Relaxed structures from a DFT study of interstitial Ta in GaAlAs2 (P-4m2)

They can include metastable forms and reference structures, such as a clean host or a free molecule. Learned potentials proposed many of the starting structures, and made any amorphous part.

A periodic cell (Al12As24Ga12Ta, charge +3, atomic moments summing to 1.3 μB), relaxed in r2SCAN:
49
Lattice="-4.0142 -8.0284 -5.6691 4.0142 -8.0284 5.6691 -8.0284 4.0142 5.6691" pbc="T T T"
Al -6.022 -6.113 -2.86
Al -2.038 -10.203 -2.698
Al -1.944 -5.891 -2.723
As -5.861 -4.041 -1.551
As -1.999 -8.034 -1.458
As -2 -12.166 -1.352
As -6.047 -8.051 -1.407
As -1.981 -3.93 -1.377
Ga -7.757 -4.022 -0.136
Ga -4.056 -8.059 -0.008
Ga -3.98 -4.034 0.041
Ta -10.023 -4.037 1.313
As 0.055 -14.087 1.411
As -4.007 -10.065 1.397
As -0.001 -10.044 1.38
As -4.008 -6.057 1.395
As -8.056 -6.03 1.408
As -0.022 -6.049 1.396
As -8.007 -2.024 1.378
As -4.016 -2.019 1.411
As -0.004 -2.03 1.433
Al -5.999 -10.026 2.82
Al -2.001 -10.011 2.781
Al -6 -6.016 2.825
Al -2.015 -6.043 2.827
Al -5.99 -2.056 2.85
Al -2.046 -2.019 2.871
As -6.021 -8.034 4.212
As -2.032 -8.049 4.223
As 1.86 -8.043 4.166
As -5.984 -4.042 4.238
As -1.99 -4.043 4.225
As -6.02 -0.042 4.24
As -6.017 -12.071 4.261
Ga 3.769 -8.082 5.553
Ga -4.029 -8.003 5.621
Ga -7.964 -4.026 5.64
Ga -7.97 -8.024 5.653
Ga -0.085 -8.043 5.691
Ga -3.976 -4.04 5.655
Ga -0.034 -4.048 5.685
Ga -4.044 -0.069 5.669
Ga -7.982 -0.043 5.665
As -3.994 -6.034 7.083
As -0.002 -6.041 7.095
As -4.001 -2.056 7.098
Al -6.017 -6.031 8.438
Al -6.029 -2.021 8.444
Al -2.005 -6.086 8.507

A periodic cell (Al12As24Ga12Ta, charge +1, atomic moments summing to 1.2 μB), relaxed in r2SCAN:
49
Lattice="-4.0142 -8.0284 -5.6691 4.0142 -8.0284 5.6691 -8.0284 4.0142 5.6691" pbc="T T T"
Al -6.011 -6.079 -2.844
Al -2.012 -10.216 -2.705
Al -1.954 -5.872 -2.719
As -1.984 -8.033 -1.486
As -5.947 -4.033 -1.483
As -6.046 -8.042 -1.418
As -1.999 -12.166 -1.337
As -1.998 -3.935 -1.333
Ga -7.954 -4.015 -0.196
Ga -4.016 -8.056 -0.048
Ga -4.018 -4.025 0.057
Ta -10.045 -4.031 1.337
As 0.011 -10.056 1.387
As -3.998 -10.048 1.382
As -8.077 -6.061 1.438
As -4.021 -6.061 1.403
As -0.006 -6.045 1.403
As -8.042 -1.996 1.426
As -4.027 -2.015 1.441
As 0.059 -14.051 1.478
As 0.01 -2.051 1.515
Al -6.01 -10.008 2.767
Al -1.997 -10.035 2.79
Al -6.031 -6.027 2.819
Al -2.011 -6.045 2.821
Al -6.034 -2.032 2.853
Al -2.03 -2.026 2.882
As -6.041 -12.056 4.07
As -2.011 -8.056 4.217
As 1.946 -8.058 4.202
As -6.028 -8.044 4.204
As -2.002 -4.052 4.242
As -6.003 -4.038 4.23
As -6.038 -0.017 4.23
Ga -4.029 -8.051 5.613
Ga -7.994 -4.029 5.639
Ga -4.051 -0.02 5.646
Ga -7.973 -8.07 5.675
Ga -0.037 -8.063 5.668
Ga -0.025 -4.06 5.696
Ga -4.003 -4.04 5.66
Ga -7.985 0.005 5.702
As -4.017 -6.062 7.051
As 0.009 -6.074 7.088
As -4.02 -2.023 7.061
Al -2.013 -6.09 8.455
Al -6.01 -6.046 8.464
Al -6.017 -2.032 8.469
Ga -4.093 -4.076 11.183

A periodic cell (Al12As24Ga12Ta, charge -1), relaxed in r2SCAN:
49
Lattice="-4.0142 -8.0284 -5.6691 4.0142 -8.0284 5.6691 -8.0284 4.0142 5.6691" pbc="T T T"
Al -5.989 -6.049 -2.842
Al -1.99 -5.898 -2.764
Al -2.024 -10.141 -2.745
As -1.978 -8.003 -1.462
As -5.962 -4.019 -1.451
As -6.023 -8.037 -1.43
As -2.013 -12.089 -1.341
As -1.978 -3.964 -1.34
Ga -7.94 -4.008 -0.107
Ga -3.989 -8.033 -0.044
Ga -3.991 -4.018 0.053
Ta -10.025 -4.012 1.305
As -4.016 -10.021 1.41
As 0.015 -10.012 1.424
As -4.03 -6.044 1.43
As 0.006 -6.036 1.419
As -4.024 -2.008 1.448
As -8.06 -1.923 1.43
As 0.046 -13.969 1.478
As -8.096 -6.113 1.467
As 0.01 -2.062 1.48
Al -6.028 -10.025 2.808
Al -2.007 -10.019 2.818
Al -6.067 -6.025 2.822
Al -2.004 -6.027 2.831
Al -6.059 -2.002 2.835
Al -1.991 -2.018 2.859
As -6.047 -12.05 4.105
As -6.037 -8.029 4.22
As -2.011 -8.029 4.242
As 1.972 -8.028 4.22
As -6.017 -4.014 4.224
As -6.024 -0.006 4.236
As -2.008 -4.03 4.256
Ga -4.044 -8.02 5.638
Ga 3.942 -8.032 5.589
Ga -7.992 -8.017 5.697
Ga -0.014 -8.045 5.678
Ga -8.009 -4.011 5.654
Ga -4.017 -4.024 5.675
Ga -0.015 -4.039 5.715
Ga -7.974 0.005 5.716
Ga -4.031 -0.004 5.653
As 0.005 -6.062 7.107
As -4.017 -6.035 7.068
As -4.024 -2.007 7.065
Al -2.01 -6.051 8.484
Al -6.001 -6.04 8.502
Al -6.012 -1.984 8.495

A periodic cell (Al12As24Ga12Ta, charge +5), relaxed in r2SCAN:
49
Lattice="-4.0142 -8.0284 -5.6691 4.0142 -8.0284 5.6691 -8.0284 4.0142 5.6691" pbc="T T T"
Ta -4.022 -8.026 -2.85
Al -6.164 -5.874 -2.84
As -2.028 -12.085 -1.406
As -6.036 -8.015 -1.421
As -1.993 -8.023 -1.424
As -6.031 -3.975 -1.389
As -2.046 -3.969 -1.395
Ga -8.041 -3.997 0.004
Ga -4.042 -4.026 0.015
Ga -4.015 -8.03 0.208
As 0 -14.028 1.414
As -4.006 -10.076 1.445
As -7.973 -6.008 1.395
As -7.983 -2.001 1.389
As -4.055 -1.998 1.377
As -0.01 -2.027 1.417
As -0.015 -10.059 1.474
As -4.007 -5.985 1.452
As -0.007 -6.013 1.459
Al -6.024 -10.027 2.83
Al -9.905 -6.145 2.828
Al -2.158 -2.144 2.836
Al -6.016 -2.029 2.829
Al -9.895 -1.873 2.823
Al -2.025 -10.011 2.869
Al -6.008 -6.049 2.86
Al -2.015 -6.039 2.864
As -5.978 -12.044 4.216
As -5.97 -8.051 4.244
As 1.953 -8.031 4.225
As -6.001 -4.026 4.221
As -6.003 0.012 4.187
As -2.006 -8.024 4.253
As -2.012 -4.05 4.275
Ga -7.997 -7.824 5.509
Ga -8.014 -0.203 5.513
Ga -3.984 -8.008 5.674
Ga -0.023 -8.019 5.662
Ga -4.02 -4.047 5.671
Ga -0.018 -4.002 5.672
Ga -7.802 -4.029 5.816
Ga -4.211 -0.036 5.809
As -0.036 -6.017 7.048
As -4.015 -6.026 7.079
As -3.995 -2.056 7.086
Al -5.982 -6.015 8.485
Al -2.023 -6 8.466
Al -5.987 -2.017 8.49
Ga -4.014 -4.017 11.111

A periodic cell (Al12As24Ga12Ta, atomic moments summing to 0.6 μB), relaxed in r2SCAN:
49
Lattice="-4.0142 -8.0284 -5.6691 4.0142 -8.0284 5.6691 -8.0284 4.0142 5.6691" pbc="T T T"
Al -6 -6.07 -2.855
Al -2.008 -10.238 -2.752
Al -1.963 -5.848 -2.762
As -1.968 -8.032 -1.534
As -5.953 -4.032 -1.47
As -6.04 -8.048 -1.434
As -1.995 -12.15 -1.317
As -1.984 -3.947 -1.317
Ga -3.991 -8.055 -0.079
Ga -7.941 -4.012 -0.144
Ga -4.004 -4.026 0.057
Ta -10.028 -4.032 1.292
As -4.007 -10.039 1.379
As 0.011 -10.036 1.402
As -8.091 -6.117 1.44
As -4.016 -6.068 1.399
As 0.005 -6.069 1.408
As -4.032 -2.018 1.442
As -8.062 -1.938 1.429
As 0.069 -14.014 1.479
As 0.021 -2.091 1.509
Al -6.017 -10.026 2.777
Al -2.007 -10.035 2.797
Al -6.045 -6.039 2.795
Al -2.006 -6.05 2.819
Al -6.052 -2.024 2.834
Al -2.015 -2.033 2.861
As -6.058 -12.056 4.079
As -2.021 -8.053 4.228
As 1.953 -8.055 4.223
As -6.033 -8.042 4.197
As -2.007 -4.051 4.241
As -6.006 -4.04 4.207
As -6.036 -0.023 4.227
Ga 3.923 -8.088 5.576
Ga -4.048 -8.028 5.621
Ga -8 -4.035 5.625
Ga -4.049 -0.034 5.643
Ga -0.039 -8.062 5.672
Ga -7.964 -8.048 5.697
Ga -0.023 -4.063 5.702
Ga -4.012 -4.04 5.66
Ga -7.969 -0.019 5.72
As -4.023 -6.05 7.056
As -0.001 -6.076 7.098
As -4.024 -2.03 7.056
Al -2.021 -6.074 8.471
Al -6.008 -6.048 8.485
Al -6.01 -2.024 8.49

A periodic cell (Al12As24Ga12Ta, charge +2, atomic moments summing to 1.9 μB), relaxed in r2SCAN:
49
Lattice="-4.0142 -8.0284 -5.6691 4.0142 -8.0284 5.6691 -8.0284 4.0142 5.6691" pbc="T T T"
Al -6.014 -6.092 -2.854
Al -1.993 -10.209 -2.707
Al -1.972 -5.881 -2.714
As -1.992 -8.036 -1.456
As -5.9 -4.038 -1.512
As -2.009 -12.163 -1.351
As -6.035 -8.048 -1.42
As -1.978 -3.928 -1.353
Ga -7.849 -4.051 -0.156
Ga -4.037 -8.058 -0.02
Ga -3.99 -4.029 0.047
Ta -10.024 -4.033 1.346
As 0.048 -14.057 1.433
As -4.006 -10.059 1.398
As 0.003 -10.05 1.387
As -8.048 -6.067 1.417
As -4.009 -6.058 1.399
As -0.015 -6.045 1.396
As -8.028 -2.023 1.403
As -4.014 -2.018 1.424
As 0.015 -2.018 1.451
Al -6.015 -10.024 2.802
Al -2 -10.022 2.793
Al -6.008 -6.027 2.821
Al -2.011 -6.045 2.826
Al -6.009 -2.053 2.844
Al -2.025 -2.02 2.866
As -6.034 -12.068 4.183
As -2.025 -8.051 4.229
As -6.023 -8.04 4.209
As 1.895 -8.046 4.182
As -5.993 -4.045 4.231
As -1.994 -4.044 4.23
As -6.024 -0.038 4.227
Ga 3.848 -8.051 5.527
Ga -4.034 -8.03 5.627
Ga -7.976 -4.031 5.64
Ga -4.037 -0.052 5.642
Ga -0.06 -8.052 5.682
Ga -7.979 -8.037 5.653
Ga -0.031 -4.051 5.691
Ga -3.99 -4.039 5.654
Ga -7.969 -0.016 5.685
As 0.004 -6.056 7.092
As -4.002 -6.045 7.069
As -4.013 -2.038 7.076
Al -2.004 -6.086 8.486
Al -6.013 -6.036 8.451
Al -6.027 -2.025 8.452

A periodic cell (Al12As24Ga12Ta, charge +4, atomic moments summing to 0.6 μB), relaxed in r2SCAN:
49
Lattice="-4.0142 -8.0284 -5.6691 4.0142 -8.0284 5.6691 -8.0284 4.0142 5.6691" pbc="T T T"
Al -6.15 -5.906 -2.858
Ta -4.007 -8.032 -2.848
As -2.02 -12.078 -1.409
As -6.037 -8.027 -1.395
As -1.999 -8.032 -1.357
As -6.036 -3.996 -1.401
As -2.04 -3.993 -1.41
Ga -4.024 -12.032 0.001
Ga -8.044 -3.994 -0.001
Ga -4.04 -4.032 0.002
Ga -4.01 -8.041 0.206
As -0.014 -13.981 1.424
As -7.976 -5.997 1.402
As -4.011 -5.987 1.449
As -0.01 -2.062 1.428
As -7.987 -2.001 1.388
As -4.05 -2.004 1.368
As -4.015 -10.085 1.457
As -0.01 -10.038 1.463
As -0.002 -6.016 1.455
Al -6.035 -10.035 2.835
Al -9.913 -6.124 2.823
Al -2.146 -2.127 2.829
Al -6.012 -2.024 2.825
Al -9.923 -1.909 2.8
Al -2.021 -10.026 2.861
Al -6.004 -6.035 2.856
Al -2.014 -6.035 2.856
As -6.005 -12.043 4.234
As -5.977 -8.045 4.238
As -2.009 -8.03 4.242
As 1.972 -8.035 4.231
As -5.983 -4.018 4.224
As -6.006 0.014 4.192
As -2.006 -4.044 4.268
Ga -7.996 -7.834 5.53
Ga -8.014 -0.187 5.53
Ga -3.987 -8.009 5.67
Ga -0.019 -8.024 5.65
Ga -4.009 -4.036 5.677
Ga -7.841 -4.015 5.761
Ga -4.164 -0.007 5.767
As -0.041 -6.024 7.046
As -4.016 -6.025 7.079
As -3.998 -2.031 7.078
Al -5.988 -6.022 8.488
Al -2.027 -5.997 8.474
Al -5.986 -2.018 8.491
Ga -4.024 -4.01 11.183

A periodic cell (Al24As48Ga24Ta, charge +3, atomic moments summing to 1.3 μB), relaxed in r2SCAN:
97
Lattice="8.0284 0 -11.3381 4.0142 12.0426 -5.6691 8.0284 4.0142 11.3381" pbc="T T T"
As 10.031 8.038 -12.757
As 14.056 12.042 -12.787
As 10.005 12.041 -12.743
Ga 12.011 8.018 -11.317
Ga 11.996 12.042 -11.342
As 8.037 2.012 -9.919
As 8.032 6.027 -9.91
As 12.047 6.016 -9.897
As 8.025 10.041 -9.91
As 12.067 10.035 -9.929
As 16.035 14.04 -9.931
Al 10.034 6.058 -8.508
Al 6.02 9.997 -8.504
Al 10.046 10 -8.543
Al 14.059 10.03 -8.489
Al 14.051 14.05 -8.49
Al 10.04 2.155 -8.379
As 10.2 12.045 -7.181
As 6.019 4.007 -7.094
As 6.023 8.007 -7.101
As 10.042 8.049 -7.075
As 14.061 8.027 -7.08
As 14.077 12.043 -7.092
As 10.041 4.111 -7.017
As 6.024 12.043 -7.042
Ga 8.32 12.054 -5.76
Ga 7.995 4.028 -5.651
Ga 8.013 7.992 -5.696
Ga 12.06 8.031 -5.671
Ga 16.064 12.032 -5.658
Ga 12.085 4.023 -5.639
Ga 12.129 12.043 -5.621
Ta 6.022 12.043 -4.37
As 8.051 2.008 -4.265
As 4.019 10.024 -4.253
As 4.011 2.008 -4.244
As 4.012 6.013 -4.245
As 8.028 6.03 -4.231
As 12.041 6.035 -4.245
As 8.024 10.044 -4.247
As 12.044 10.026 -4.242
As 16.043 10.033 -4.244
As 16.056 14.041 -4.247
As 12.044 14.062 -4.245
Al 6.032 2.047 -2.875
Al 14.053 6.077 -2.863
Al 18.049 10.062 -2.854
Al 6.014 5.99 -2.842
Al 10.042 6.024 -2.828
Al 14.051 10.038 -2.821
Al 10.068 10.056 -2.8
Al 10.07 14.039 -2.8
Al 14.051 14.052 -2.826
Al 18.033 14.066 -2.808
Al 6.01 9.888 -2.712
As 13.899 4.013 -1.525
As 2.008 4.041 -1.438
As 6.02 4.001 -1.408
As 10.02 4.019 -1.422
As 10.029 8.031 -1.428
As 14.05 8.033 -1.403
As 10.068 12.049 -1.4
As 14.046 12.046 -1.425
As 6.029 7.935 -1.346
Ga 15.764 4.006 -0.082
Ga 8.029 4.024 0.007
Ga 11.979 4.015 0.041
Ga 3.995 4.057 -0.029
Ga 8.069 8.021 0.041
Ga 12.034 8.042 -0.003
Ga 16.076 8.077 -0.029
Ga 8.079 12.033 0.006
Ga 12.076 12.043 0.028
Ga 16.038 12.047 -0.006
As 4.013 2.011 1.422
As 8.043 6.013 1.437
As 12.046 6.035 1.415
As 8.023 10.039 1.425
As 12.037 10.034 1.426
As 12.047 14.067 1.428
Al 6.037 6.032 2.842
Al 10.047 6.023 2.846
Al 10.037 10.039 2.838
Al 14.042 10.014 2.819
Al 10.026 13.994 2.796
Al 14.021 6.002 2.859
As 6.023 4.021 4.242
As 10.031 4.015 4.244
As 10.025 8.033 4.24
As 10.035 12.042 4.259
Ga 12.055 11.992 5.635
Ga 8.033 4.016 5.659
Ga 12.007 4.015 5.681
Ga 8.039 8.031 5.677
Ga 12.022 8.029 5.654
As 8.035 6.011 7.093
Al 10.036 6.06 8.501

A periodic cell (Al24As48Ga24Ta, charge +1, atomic moments summing to 1.2 μB), relaxed in r2SCAN:
97
Lattice="8.0284 0 -11.3381 4.0142 12.0426 -5.6691 8.0284 4.0142 11.3381" pbc="T T T"
Al 10.042 10.047 -14.149
As 10.04 8.03 -12.76
As 10.026 12.047 -12.753
As 14.05 12.047 -12.823
Ga 12.032 12.05 -11.362
Ga 8.056 4.022 -11.349
Ga 12.013 8.014 -11.302
As 8.06 2.046 -9.865
As 8.036 6.019 -9.92
As 12.035 6.003 -9.898
As 8.035 10.024 -9.943
As 12.05 10.049 -9.927
As 16.052 14.042 -9.919
Al 6.032 2.007 -8.479
Al 10.03 6.053 -8.497
Al 10.035 10.026 -8.531
Al 14.051 10.046 -8.507
Al 10.032 2.188 -8.386
As 6.036 12.048 -7.255
As 6.03 4.027 -7.092
As 6.028 8.025 -7.104
As 14.042 8.041 -7.101
As 10.035 8.055 -7.082
As 10.123 12.048 -7.128
As 14.064 12.049 -7.089
As 10.042 4.121 -6.988
Ga 8.119 12.057 -5.844
Ga 4.039 8.027 -5.68
Ga 8.014 8.039 -5.678
Ga 12.046 8.035 -5.67
Ga 16.068 12.046 -5.665
Ga 8 4.042 -5.631
Ga 12.079 4.035 -5.621
Ga 12.089 12.049 -5.633
As 4.02 2.031 -4.276
As 8.038 2.008 -4.255
As 4.019 6.028 -4.253
Ta 6.013 12.047 -4.334
As 8.019 6.05 -4.225
As 12.054 6.045 -4.224
As 4.047 10.002 -4.193
As 7.994 10.023 -4.201
As 12.033 10.032 -4.238
As 16.051 10.041 -4.25
As 16.07 14.046 -4.237
As 12.035 14.062 -4.234
Al 6.021 2.027 -2.863
Al 18.065 10.055 -2.852
Al 10.037 2.012 -2.829
Al 6.012 6 -2.827
Al 10.037 6.031 -2.825
Al 14.072 6.062 -2.844
Al 10.03 10.042 -2.815
Al 14.049 10.038 -2.83
Al 10.034 14.05 -2.81
Al 14.054 14.053 -2.83
Al 6.016 9.863 -2.715
As 13.976 4.017 -1.467
As 2.014 4.034 -1.442
As 6.021 3.997 -1.412
As 10.03 4.021 -1.42
As 10.04 8.032 -1.41
As 14.063 8.038 -1.406
As 10.042 12.044 -1.422
As 14.05 12.045 -1.428
As 6.029 7.931 -1.316
Ga 3.998 4.014 -0.013
Ga 8.029 4.02 0.007
Ga 12.01 4.016 0.033
Ga 12.05 8.033 0.006
Ga 8.037 12.044 -0.024
Ga 12.05 12.034 -0.008
Ga 16.057 12.029 -0.016
Ga 8.067 8.018 0.052
As 12.063 6.031 1.431
As 12.045 10.039 1.421
As 8.03 10.053 1.422
As 12.043 14.043 1.399
As 3.984 2.033 1.469
As 8.049 6.008 1.451
Al 6.024 6.027 2.839
Al 10.041 10.049 2.834
Al 14.055 10.033 2.821
Al 10.043 14.021 2.81
Al 14.055 14.006 2.787
Al 10.058 6.02 2.852
As 10.029 8.04 4.237
As 6.019 4.024 4.253
As 10.037 4.012 4.254
As 10.048 12.049 4.257
Ga 12.041 8.049 5.644
Ga 8.029 4.02 5.664
Ga 12.033 4.017 5.673
Ga 8.02 8.048 5.651
As 8.03 6.041 7.064
Al 10.04 6.077 8.454
Ga 7.946 4.013 11.169

A periodic cell (Al24As48Ga24Ta, charge -1), relaxed in r2SCAN:
97
Lattice="8.0284 0 -11.3381 4.0142 12.0426 -5.6691 8.0284 4.0142 11.3381" pbc="T T T"
Al 10.069 10.044 -14.178
As 10.03 8.038 -12.77
As 14.05 12.049 -12.793
As 10.036 12.052 -12.777
Ga 8.048 4.032 -11.353
Ga 12.044 12.049 -11.376
Ga 12.015 8.03 -11.315
As 8.065 2.101 -9.877
As 8.029 6.037 -9.932
As 12.028 6.027 -9.912
As 8.025 10.031 -9.94
As 12.035 10.058 -9.926
As 16.06 14.046 -9.916
Al 6.056 2.016 -8.511
Al 10.027 6.024 -8.506
Al 10.026 10.025 -8.527
Al 14.044 10.049 -8.52
Al 10.037 2.119 -8.442
As 6.01 12.055 -7.232
As 6.023 4.027 -7.105
As 6.026 8.032 -7.114
As 10.029 8.034 -7.103
As 14.035 8.043 -7.11
As 10.097 12.049 -7.125
As 14.059 12.052 -7.095
As 10.032 4.07 -7.023
Ga 8.125 12.058 -5.78
Ga 4.028 0.005 -5.669
Ga 4.041 8.025 -5.676
Ga 8.016 8.029 -5.682
Ga 12.031 8.034 -5.68
Ga 16.071 12.054 -5.678
Ga 8.006 4.023 -5.648
Ga 12.058 4.03 -5.644
Ga 12.072 12.053 -5.648
Ta 6.025 12.05 -4.384
As 4.013 2.029 -4.276
As 8.021 2 -4.255
As 4.017 6.02 -4.263
As 16.056 10.049 -4.258
As 8.016 6.03 -4.246
As 12.049 6.042 -4.231
As 4.052 9.958 -4.202
As 7.989 9.955 -4.198
As 12.028 10.036 -4.247
As 12.034 14.065 -4.237
As 16.068 14.051 -4.239
Al 6.011 2.03 -2.857
Al 10.029 2.014 -2.844
Al 6.015 6.03 -2.838
Al 10.025 6.034 -2.836
Al 14.068 6.061 -2.846
Al 6.022 9.931 -2.766
Al 10.001 10.035 -2.843
Al 14.044 10.047 -2.848
Al 14.051 14.057 -2.838
As 13.984 4.022 -1.458
As 2.011 4.036 -1.448
As 6.011 4.021 -1.434
As 10.022 4.021 -1.424
As 6.012 7.98 -1.351
As 10.039 8.034 -1.416
As 14.058 8.052 -1.424
As 10.026 12.045 -1.446
As 14.043 12.049 -1.433
Ga 15.956 4.02 -0.106
Ga 3.999 4.033 -0.013
Ga 8.01 4.019 -0.006
Ga 12.011 4.019 0.021
Ga 8.041 8.018 0.025
Ga 12.046 8.026 -0.004
Ga 8.022 12.047 -0.033
Ga 12.028 12.038 -0.025
Ga 16.057 12.046 -0.018
As 8.037 6.01 1.441
As 12.055 6.029 1.433
As 8.03 10.048 1.415
As 12.042 10.038 1.41
As 12.044 14.04 1.394
As 3.982 2.102 1.465
Al 5.991 2.018 2.828
Al 6.01 6.023 2.831
Al 10.046 6.022 2.845
Al 10.035 10.043 2.824
Al 14.055 10.043 2.818
Al 10.047 14.031 2.816
Al 14.048 14.047 2.808
As 10.031 8.04 4.238
As 10.051 12.041 4.243
As 6.024 4.021 4.252
As 10.046 4.016 4.255
Ga 8.014 8.048 5.646
Ga 12.05 8.041 5.645
Ga 8.029 4.025 5.666
As 8.034 6.049 7.066
Al 10.039 6.048 8.477
Al 10.041 10.053 8.487

A periodic cell (Al24As48Ga24Ta, atomic moments summing to 0.6 μB), relaxed in r2SCAN:
97
Lattice="8.0284 0 -11.3381 4.0142 12.0426 -5.6691 8.0284 4.0142 11.3381" pbc="T T T"
Al 10.058 10.044 -14.168
As 14.055 12.046 -12.855
As 10.038 8.038 -12.761
As 10.032 12.049 -12.77
Ga 12.049 12.05 -11.389
Ga 8.071 4.044 -11.335
Ga 8.035 8.03 -11.345
Ga 12.009 8.028 -11.291
Ga 8.04 12.046 -11.327
As 8.072 2.092 -9.86
As 8.038 6.039 -9.912
As 12.032 6.025 -9.888
As 8.034 10.03 -9.93
As 12.046 10.065 -9.923
As 16.06 14.039 -9.917
Al 6.043 2.01 -8.5
Al 10.031 6.041 -8.481
Al 10.034 10.027 -8.519
Al 14.052 10.049 -8.51
Al 10.039 2.199 -8.431
As 6.014 12.049 -7.239
As 6.029 4.021 -7.097
As 6.029 8.023 -7.112
As 10.03 8.048 -7.075
As 14.04 8.043 -7.1
As 10.11 12.047 -7.114
As 14.066 12.05 -7.085
As 10.034 4.103 -6.978
Ga 8.131 12.058 -5.785
Ga 4.054 8.009 -5.668
Ga 8.004 8.017 -5.669
Ga 12.043 8.034 -5.664
Ga 16.073 12.047 -5.663
Ga 7.997 4.025 -5.624
Ga 12.075 4.035 -5.622
Ga 12.084 12.05 -5.635
Ta 6.027 12.047 -4.374
As 4.02 2.027 -4.268
As 8.034 1.992 -4.252
As 4.021 6.013 -4.247
As 8.019 6.03 -4.222
As 12.062 6.043 -4.214
As 4.06 9.958 -4.19
As 7.988 9.96 -4.186
As 12.042 10.033 -4.234
As 16.055 10.042 -4.248
As 16.068 14.046 -4.233
As 12.043 14.062 -4.229
Al 6.018 2.023 -2.852
Al 10.038 2.01 -2.833
Al 6.014 6.011 -2.817
Al 10.036 6.031 -2.822
Al 14.078 6.062 -2.826
Al 6.026 9.849 -2.758
Al 10.02 10.035 -2.832
Al 14.054 10.04 -2.826
Al 18.068 10.056 -2.846
Al 14.057 14.053 -2.824
As 13.979 4.016 -1.451
As 2.016 4.036 -1.446
As 6.012 4.005 -1.411
As 10.027 4.018 -1.418
As 10.043 8.033 -1.406
As 14.076 8.046 -1.397
As 10.039 12.043 -1.437
As 14.053 12.046 -1.42
As 6.016 7.944 -1.307
Ga 15.952 4.015 -0.105
Ga 3.991 4.043 -0.002
Ga 8.021 4.017 0.006
Ga 12.008 4.015 0.032
Ga 8.058 8.014 0.047
Ga 12.053 8.028 0.005
Ga 8.027 12.046 -0.043
Ga 12.04 12.034 -0.014
As 12.055 6.028 1.434
As 12.04 10.036 1.419
As 8.032 10.055 1.416
As 12.042 14.038 1.402
As 3.98 2.095 1.481
As 8.047 6.005 1.455
Al 6.009 2.014 2.842
Al 6.023 6.023 2.846
Al 10.038 10.049 2.836
Al 14.053 10.033 2.822
Al 10.047 14.021 2.823
Al 14.051 14.029 2.803
Al 10.055 6.018 2.858
As 10.033 8.041 4.244
As 6.029 4.019 4.262
As 10.051 4.012 4.264
As 10.059 12.042 4.266
Ga 8.038 4.021 5.675
Ga 8.019 8.046 5.654
Ga 12.049 8.04 5.65
As 8.033 6.045 7.074
Al 10.042 6.055 8.473

A periodic cell (Al24As48Ga24Ta, charge +2, atomic moments summing to 1.9 μB), relaxed in r2SCAN:
97
Lattice="8.0284 0 -11.3381 4.0142 12.0426 -5.6691 8.0284 4.0142 11.3381" pbc="T T T"
Al 10.027 10.052 -14.153
As 10.037 8.035 -12.762
As 14.057 12.044 -12.793
As 10.019 12.045 -12.749
Ga 8.052 4.042 -11.364
Ga 12.011 8.016 -11.31
Ga 12.015 12.045 -11.349
As 8.047 2.023 -9.904
As 8.033 6.022 -9.919
As 12.042 6.009 -9.899
As 8.028 10.035 -9.922
As 12.061 10.041 -9.928
As 16.046 14.04 -9.925
Al 6.012 1.996 -8.484
Al 10.031 6.056 -8.508
Al 10.043 10.014 -8.538
Al 14.058 10.037 -8.498
Al 14.052 14.05 -8.495
Al 10.038 2.176 -8.381
As 10.163 12.045 -7.152
As 6.024 4.014 -7.094
As 6.029 8.013 -7.107
As 14.052 8.032 -7.091
As 10.038 8.051 -7.083
As 6.026 12.045 -7.126
As 14.074 12.044 -7.091
As 10.039 4.119 -7.003
Ga 8.221 12.046 -5.794
Ga 4.036 8 -5.696
Ga 8.016 8.011 -5.691
Ga 12.052 8.032 -5.674
Ga 16.069 12.04 -5.663
Ga 7.996 4.032 -5.641
Ga 12.082 4.027 -5.632
Ga 12.111 12.044 -5.629
As 4.012 2.016 -4.256
As 8.044 2.007 -4.258
As 4.015 6.02 -4.25
Ta 6.025 12.045 -4.317
As 8.024 6.038 -4.23
As 12.047 6.039 -4.239
As 4.034 10.02 -4.237
As 8.018 10.025 -4.228
As 12.044 10.027 -4.242
As 16.046 10.038 -4.249
As 16.064 14.045 -4.244
As 12.044 14.06 -4.242
Al 6.025 2.034 -2.868
Al 14.059 6.067 -2.856
Al 18.056 10.058 -2.855
Al 6.013 5.993 -2.837
Al 10.04 6.026 -2.83
Al 10.056 10.047 -2.809
Al 14.052 10.038 -2.824
Al 10.056 14.042 -2.808
Al 14.055 14.053 -2.828
Al 6.022 9.87 -2.713
As 13.932 4.016 -1.494
As 2.012 4.036 -1.443
As 6.02 3.999 -1.413
As 10.022 4.018 -1.424
As 10.033 8.029 -1.421
As 14.056 8.033 -1.406
As 10.058 12.045 -1.411
As 14.052 12.047 -1.425
As 6.027 7.929 -1.331
Ga 15.873 4.014 -0.131
Ga 3.996 4.038 -0.025
Ga 8.028 4.02 0.005
Ga 11.991 4.016 0.033
Ga 8.068 8.019 0.045
Ga 12.041 8.038 -0.001
Ga 8.065 12.037 -0.006
Ga 12.067 12.043 0.011
Ga 16.05 12.043 -0.009
As 4.004 2.024 1.441
As 8.047 6.009 1.442
As 12.053 6.033 1.42
As 8.03 10.044 1.425
As 12.04 10.037 1.421
As 12.048 14.057 1.415
Al 6.032 6.029 2.839
Al 10.053 6.02 2.848
Al 10.042 10.043 2.838
Al 14.048 10.021 2.818
Al 10.036 14.011 2.804
Al 14.051 14.016 2.819
As 6.019 4.02 4.244
As 10.035 4.013 4.25
As 10.027 8.034 4.24
As 10.044 12.047 4.256
Ga 8.029 4.017 5.659
Ga 12.022 4.016 5.676
Ga 8.029 8.038 5.666
Ga 12.031 8.035 5.651
As 8.031 6.023 7.079
Al 10.034 6.059 8.484
